Relaxed crystal structures

NH4La(SO4)2 (P21/m), relaxed in r2SCAN:
{"group": "P2_1/m", "cell": {"a": 7.118, "b": 5.443, "c": 9.282, "beta": 98.46}, "sites": [["N", "2e", 0.1899, 0.25, 0.2043], ["H", "2e", 0.182, 0.25, 0.3134], ["H", "2e", 0.3307, 0.25, 0.1886], ["H", "4f", 0.1221, 0.0983, 0.1571], ["La", "2e", 0.2992, 0.25, 0.726], ["S", "2e", 0.6943, 0.25, 0.0702], ["S", "2e", 0.7768, 0.25, 0.5675], ["O", "2e", 0.5661, 0.25, 0.9316], ["O", "2e", 0.5866, 0.25, 0.1972], ["O", "2e", 0.5962, 0.25, 0.6275], ["O", "2e", 0.9363, 0.25, 0.6894], ["O", "4f", 0.1852, 0.5269, 0.9177], ["O", "4f", 0.2126, 0.5267, 0.521]]}

La2Ti2O7 (Cmc21), relaxed in r2SCAN:
{"group": "Cmc2_1", "cell": {"a": 3.907, "b": 25.595, "c": 5.584}, "sites": [["La", "4a", 0, 0.2979, 0.1757], ["La", "4a", 0, 0.4476, 0.7585], ["Ti", "4a", 0.5, 0.337, 0.717], ["Ti", "4a", 0.5, 0.4391, 0.2564], ["O", "4a", 0.5, 0.2805, 0.9322], ["O", "4a", 0.5, 0.2977, 0.4524], ["O", "4a", 0.5, 0.4078, 0.5762], ["O", "4a", 0.5, 0.3829, 0.0687], ["O", "4a", 0.5, 0.4889, 0.9971], ["O", "4a", 0, 0.3465, 0.7592], ["O", "4a", 0, 0.4503, 0.287]]}

NaLaTi2O6 (R32), relaxed in r2SCAN:
{"group": "R32", "cell": {"a": 5.467, "c": 13.341}, "sites": [["La", "3a", 0, 0, 0], ["Na", "3b", 0, 0, 0.5], ["Ti", "6c", 0, 0, 0.2494], ["O", "9d", 0.4451, 0, 0], ["O", "9e", 0.553, 0, 0.5]]}

NaLaTi2O6 (R3), relaxed in r2SCAN:
{"group": "R3", "cell": {"a": 5.469, "c": 13.384}, "sites": [["La", "3a", 0, 0, 0.011], ["Na", "3a", 0, 0, 0.5139], ["Ti", "3a", 0, 0, 0.2598], ["Ti", "3a", 0, 0, 0.7611], ["O", "9b", 0.4452, 0.0006, 0.0024], ["O", "9b", 0.5538, 0.0009, 0.5024]]}

KLaTi2O6 (R3), relaxed in r2SCAN:
{"group": "R3", "cell": {"a": 5.528, "c": 13.564}, "sites": [["La", "3a", 0, 0, 0.014], ["K", "3a", 0, 0, 0.5077], ["Ti", "3a", 0, 0, 0.2614], ["Ti", "3a", 0, 0, 0.7617], ["O", "9b", 0.4533, -0.0019, 0.0025], ["O", "9b", 0.5221, 0.0019, 0.501]]}

KLaTi2O6 (Amm2), relaxed in r2SCAN:
{"group": "Amm2", "cell": {"a": 7.829, "b": 5.522, "c": 5.525}, "sites": [["La", "2a", 0, 0, 0.028], ["K", "2b", 0.5, 0, 0.0247], ["Ti", "4c", 0.2572, 0, 0.5287], ["O", "2a", 0, 0, 0.5146], ["O", "2b", 0.5, 0, 0.5206], ["O", "8f", 0.2303, 0.2505, 0.268]]}

RbLaTi2O6 (Amm2), relaxed in r2SCAN:
{"group": "Amm2", "cell": {"a": 7.817, "b": 5.598, "c": 5.616}, "sites": [["La", "2a", 0, 0, 0.02], ["Rb", "2b", 0.5, 0, 0.0101], ["Ti", "4c", 0.254, 0, 0.5214], ["O", "2a", 0, 0, 0.4851], ["O", "2b", 0.5, 0, 0.5034], ["O", "8f", 0.226, 0.2533, 0.2461]]}

RbKLa2Ti4O12 (Amm2), relaxed in r2SCAN:
{"group": "Amm2", "cell": {"a": 15.648, "b": 5.558, "c": 5.569}, "sites": [["K", "2a", 0, 0, 0.012], ["Rb", "2b", 0.5, 0, 0.0112], ["La", "4c", 0.2487, 0, 0.0184], ["Ti", "4c", 0.1213, 0, 0.5191], ["Ti", "4c", 0.3769, 0, 0.5199], ["O", "2a", 0, 0, 0.5042], ["O", "2b", 0.5, 0, 0.5065], ["O", "4c", 0.249, 0, 0.493], ["O", "8f", 0.1344, 0.2515, 0.2504], ["O", "8f", 0.3626, 0.2519, 0.2503]]}

RbLaNb2O7 (Ima2), relaxed in PBEsol:
{"group": "Ima2", "cell": {"a": 22.156, "b": 5.456, "c": 5.449}, "sites": [["Rb", "4a", 0, 0, 0.51], ["La", "4b", 0.25, 0.4946, 0.001], ["Nb", "8c", 0.1465, -0.0017, 0.025], ["O", "4b", 0.25, 0.0631, 1.0436], ["O", "8c", 0.0676, 0.9491, 0.0191], ["O", "8c", 0.1538, 0.2081, 0.3253], ["O", "8c", 0.1745, 0.7243, 0.2577]]}

RbBaLaTi3O9 (Cm), relaxed in PBEsol:
{"group": "Cm", "cell": {"a": 5.581, "b": 5.571, "c": 11.871, "beta": 90.06}, "sites": [["La", "2a", 0.024, 0, 0.005], ["Rb", "2a", 0.016, 0, 0.3327], ["Ba", "2a", 0.0116, 0, 0.6636], ["Ti", "2a", 0.5247, 0, 0.17], ["Ti", "2a", 0.528, 0, 0.4911], ["Ti", "2a", 0.5163, 0, 0.8361], ["O", "2a", 0.4938, 0, 0.003], ["O", "2a", 0.51, 0, 0.33], ["O", "2a", 0.5045, 0, 0.6796], ["O", "4b", 0.2546, 0.2523, 0.1497], ["O", "4b", 0.2493, 0.2537, 0.5078], ["O", "4b", 0.2527, 0.2503, 0.8515]]}

KBaLaTi3O9 (Cm), relaxed in r2SCAN:
{"group": "Cm", "cell": {"a": 5.553, "b": 5.547, "c": 12.071, "beta": 90.13}, "sites": [["La", "2a", 0.021, 0, 0.005], ["K", "2a", 0.0183, 0, 0.3307], ["Ba", "2a", 0.0124, 0, 0.6592], ["Ti", "2a", 0.5247, 0, 0.1688], ["Ti", "2a", 0.5255, 0, 0.4813], ["Ti", "2a", 0.5151, 0, 0.8354], ["O", "2a", 0.5038, 0, 0.006], ["O", "2a", 0.5124, 0, 0.3286], ["O", "2a", 0.5095, 0, 0.6839], ["O", "4b", 0.2584, 0.2509, 0.1537], ["O", "4b", 0.2533, 0.2521, 0.5022], ["O", "4b", 0.2589, 0.2502, 0.854]]}

RbSrLaTi3O9 (Cm), relaxed in r2SCAN:
{"group": "Cm", "cell": {"a": 5.568, "b": 5.559, "c": 11.808, "beta": 90.13}, "sites": [["La", "2a", 0.024, 0, 0.003], ["Rb", "2a", 0.0211, 0, 0.3354], ["Sr", "2a", 0.0232, 0, 0.6603], ["Ti", "2a", 0.5237, 0, 0.1732], ["Ti", "2a", 0.5363, 0, 0.4998], ["Ti", "2a", 0.5211, 0, 0.8314], ["O", "2a", 0.5055, 0, -0.0026], ["O", "2a", 0.5169, 0, 0.3298], ["O", "2a", 0.5073, 0, 0.6729], ["O", "4b", 0.2629, 0.2514, 0.1484], ["O", "4b", 0.2574, 0.2534, 0.5126], ["O", "4b", 0.2578, 0.2494, 0.8414]]}

RbBaLaTi3O9 (Cm), relaxed in r2SCAN:
{"group": "Cm", "cell": {"a": 5.615, "b": 5.601, "c": 12.013, "beta": 90.16}, "sites": [["La", "2a", 0.024, 0, 0.005], ["Rb", "2a", 0.0163, 0, 0.3317], ["Ba", "2a", 0.0104, 0, 0.6628], ["Ti", "2a", 0.5278, 0, 0.1687], ["Ti", "2a", 0.5286, 0, 0.4865], ["Ti", "2a", 0.5161, 0, 0.8366], ["O", "2a", 0.492, 0, 0.0054], ["O", "2a", 0.5103, 0, 0.3301], ["O", "2a", 0.5037, 0, 0.6841], ["O", "4b", 0.2523, 0.2531, 0.1513], ["O", "4b", 0.2467, 0.2547, 0.507], ["O", "4b", 0.2515, 0.251, 0.8539]]}

RbBaLaTi3O9 (Cm), relaxed in r2SCAN:
{"group": "Cm", "cell": {"a": 5.622, "b": 5.607, "c": 23.923, "beta": 90.1}, "sites": [["La", "2a", 0.024, 0, 0.0025], ["La", "2a", 0.0278, 0, 0.3287], ["Rb", "2a", 0.016, 0, 0.1653], ["Rb", "2a", 0.0185, 0, 0.4927], ["Ba", "2a", 0.0114, 0, 0.6596], ["Ba", "2a", 0.0089, 0, 0.8313], ["Ti", "2a", 0.5261, 0, 0.0851], ["Ti", "2a", 0.529, 0, 0.2459], ["Ti", "2a", 0.53, 0, 0.4115], ["Ti", "2a", 0.5322, 0, 0.5707], ["Ti", "2a", 0.5158, 0, 0.7434], ["Ti", "2a", 0.5164, 0, 0.9182], ["O", "2a", 0.4899, 0, 0.0019], ["O", "2a", 0.5088, 0, 0.1648], ["O", "2a", 0.4913, 0, 0.3281], ["O", "2a", 0.5123, 0, 0.4912], ["O", "2a", 0.5047, 0, 0.6676], ["O", "2a", 0.5032, 0, 0.8409], ["O", "4b", 0.2517, 0.2534, 0.0754], ["O", "4b", 0.2521, 0.2535, 0.2544], ["O", "4b", 0.2539, 0.2537, 0.4018], ["O", "4b", 0.2474, 0.2552, 0.5801], ["O", "4b", 0.2506, 0.2515, 0.7512], ["O", "4b", 0.2499, 0.251, 0.9259]]}

RbBaLaTi3O9 (Pmn21), relaxed in r2SCAN:
{"group": "Pmn2_1", "cell": {"a": 5.626, "b": 11.844, "c": 5.646}, "sites": [["La", "2a", 0, 0.0006, 0.024], ["Rb", "2a", 0, 0.331, 0.0117], ["Ba", "2a", 0, 0.6628, 0.0147], ["Ti", "2a", 0, 0.1678, 0.5209], ["Ti", "2a", 0, 0.832, 0.5217], ["Ti", "2a", 0, 0.4996, 0.5316], ["O", "2a", 0, 0, 0.4872], ["O", "2a", 0, 0.3263, 0.5042], ["O", "2a", 0, 0.674, 0.5038], ["O", "4b", 0.2556, 0.1498, 0.252], ["O", "4b", 0.2495, 0.8497, 0.2453], ["O", "4b", 0.2558, 0.4998, 0.2451]]}
